Relaxed crystal structures

PrRh2B2 (Fddd), relaxed in r2SCAN:
{"group": "Fddd", "origin": 2, "cell": {"a": 6.197, "b": 9.311, "c": 10.326}, "sites": [["Pr", "8a", 0.125, 0.125, 0.125], ["Rh", "16g", 0.125, 0.125, 0.4926], ["B", "16f", 0.125, 0.4466, 0.125]]}

PrRu2B2 (Fddd), relaxed in r2SCAN:
{"group": "Fddd", "origin": 2, "cell": {"a": 6.509, "b": 9.154, "c": 10.023}, "sites": [["Pr", "8a", 0.125, 0.125, 0.125], ["Ru", "16g", 0.125, 0.125, 0.4884], ["B", "16f", 0.125, 0.4442, 0.125]]}

PrOs2B2 (Fddd), relaxed in r2SCAN:
{"group": "Fddd", "origin": 2, "cell": {"a": 6.591, "b": 9.159, "c": 10.072}, "sites": [["Pr", "8a", 0.125, 0.125, 0.125], ["Os", "16g", 0.125, 0.125, 0.4885], ["B", "16f", 0.125, 0.4413, 0.125]]}

ThOs2B2 (Fddd), relaxed in r2SCAN:
{"group": "Fddd", "origin": 2, "cell": {"a": 6.602, "b": 9.078, "c": 10.119}, "sites": [["Th", "8a", 0.125, 0.125, 0.125], ["Os", "16g", 0.125, 0.125, 0.4876], ["B", "16f", 0.125, 0.4416, 0.125]]}

YOs2B2 (Fddd), relaxed in r2SCAN:
{"group": "Fddd", "origin": 2, "cell": {"a": 6.705, "b": 8.911, "c": 9.742}, "sites": [["Y", "8a", 0.125, 0.125, 0.125], ["Os", "16g", 0.125, 0.125, 0.4861], ["B", "16f", 0.125, 0.4336, 0.125]]}

LaTc2B2 (Fddd), relaxed in r2SCAN:
{"group": "Fddd", "origin": 2, "cell": {"a": 6.881, "b": 9.301, "c": 9.805}, "sites": [["La", "8a", 0.125, 0.125, 0.125], ["Tc", "16g", 0.125, 0.125, 0.4898], ["B", "16f", 0.125, 0.4345, 0.125]]}

ThTc2B2 (Fddd), relaxed in r2SCAN:
{"group": "Fddd", "origin": 2, "cell": {"a": 6.996, "b": 9.114, "c": 9.626}, "sites": [["Th", "8a", 0.125, 0.125, 0.125], ["Tc", "16g", 0.125, 0.125, 0.4856], ["B", "16f", 0.125, 0.4309, 0.125]]}

SrOs2B2 (Fddd), relaxed in PBEsol:
{"group": "Fddd", "origin": 2, "cell": {"a": 6.437, "b": 9.297, "c": 10.138}, "sites": [["Sr", "8a", 0.125, 0.125, 0.125], ["Os", "16g", 0.125, 0.125, 0.4917], ["B", "16f", 0.125, 0.445, 0.125]]}

LaOs2B2 (Fddd), relaxed in PBEsol:
{"group": "Fddd", "origin": 2, "cell": {"a": 6.554, "b": 9.116, "c": 10.101}, "sites": [["La", "8a", 0.125, 0.125, 0.125], ["Os", "16g", 0.125, 0.125, 0.4886], ["B", "16f", 0.125, 0.4429, 0.125]]}
